Relaxed point defects in Lu4Hf2C5 (P-3m1)

Each is one defect in a periodic cell, named by the atoms that it adds and removes. Nearby atoms may have rearranged, and its site needn't be the most stable one. Unless it was free, the lattice is the bulk crystal's, which may come from another functional.

O in place of one C atom (C44Hf18Lu36O), relaxed in r2SCAN:
99
Lattice="-10.1765 0 0 5.0882 -8.8131 0 0 0 17.0002" pbc="T T T"
C -3.404 -5.896 0
C 0 -5.875 0.004
C 3.404 -5.896 0
C -1.684 -2.917 0
C 1.684 -2.917 0
C -6.808 0 0
C -3.369 0 0
O 0 0 0
Lu -5.088 -6.861 1.413
Lu -1.693 -6.853 1.427
Lu 1.693 -6.853 1.427
Lu -6.786 -3.918 1.422
Lu -3.391 -3.918 1.422
Lu 0 -3.921 1.427
Lu -8.486 -0.976 1.413
Lu -5.088 -0.977 1.422
Lu -1.691 -0.976 1.413
C -3.403 -7.84 2.904
C 0 -7.834 2.928
C 3.403 -7.84 2.904
C -5.088 -4.896 2.93
C -1.696 -4.896 2.928
C 1.696 -4.896 2.928
C -6.784 -1.959 2.93
C -3.393 -1.959 2.93
C 0 -1.945 2.904
Hf -6.78 -5.874 4.124
Hf -3.397 -5.874 4.124
Hf 0 -5.875 4.128
Hf -8.477 -2.935 4.124
Hf -5.088 -2.938 4.121
Hf -1.7 -2.935 4.124
Hf -6.785 -0.005 4.124
Hf -3.391 -0.005 4.124
Hf 0 0 4.128
C -5.088 -6.856 5.566
C -1.698 -6.856 5.566
C 1.698 -6.856 5.566
C -6.785 -3.918 5.569
C -3.391 -3.918 5.569
C 0 -3.914 5.566
C -8.481 -0.979 5.566
C -5.088 -0.978 5.569
C -1.695 -0.979 5.566
Lu -3.393 -7.834 6.773
Lu 0 -7.834 6.771
Lu 3.393 -7.834 6.773
Lu -5.088 -4.896 6.774
Lu -1.696 -4.896 6.771
Lu 1.696 -4.896 6.771
Lu -6.784 -1.959 6.774
Lu -3.392 -1.959 6.774
Lu 0 -1.958 6.773
Lu -5.088 -6.855 10.227
Lu -1.696 -6.854 10.227
Lu 1.696 -6.854 10.227
Lu -6.785 -3.917 10.229
Lu -3.392 -3.917 10.229
Lu 0 -3.917 10.227
Lu -8.481 -0.979 10.227
Lu -5.088 -0.979 10.229
Lu -1.696 -0.979 10.227
C -3.393 -7.834 11.434
C 0 -7.835 11.431
C 3.393 -7.834 11.434
C -5.088 -4.899 11.434
C -1.697 -4.896 11.431
C 1.697 -4.896 11.431
C -6.786 -1.957 11.434
C -3.39 -1.957 11.434
C 0 -1.957 11.434
Hf -1.697 -8.808 12.876
Hf 1.697 -8.808 12.876
Hf -3.389 -5.879 12.876
Hf 0 -5.875 12.879
Hf 3.389 -5.879 12.876
Hf -5.088 -2.938 12.872
Hf -1.692 -2.939 12.876
Hf 1.692 -2.939 12.876
Hf 0 0 12.872
C -5.088 -6.868 14.096
C -1.696 -6.854 14.07
C 1.696 -6.854 14.07
C -6.785 -3.917 14.072
C -3.392 -3.917 14.072
C 0 -3.917 14.07
C -8.492 -0.973 14.096
C -5.088 -0.979 14.072
C -1.685 -0.973 14.096
Lu -3.397 -7.837 15.587
Lu 0 -7.836 15.579
Lu 3.397 -7.837 15.587
Lu -5.088 -4.892 15.573
Lu -1.698 -4.895 15.579
Lu 1.698 -4.895 15.579
Lu -6.781 -1.96 15.573
Lu -3.396 -1.96 15.573
Lu 0 -1.952 15.587
C -5.088 -2.938 16.996
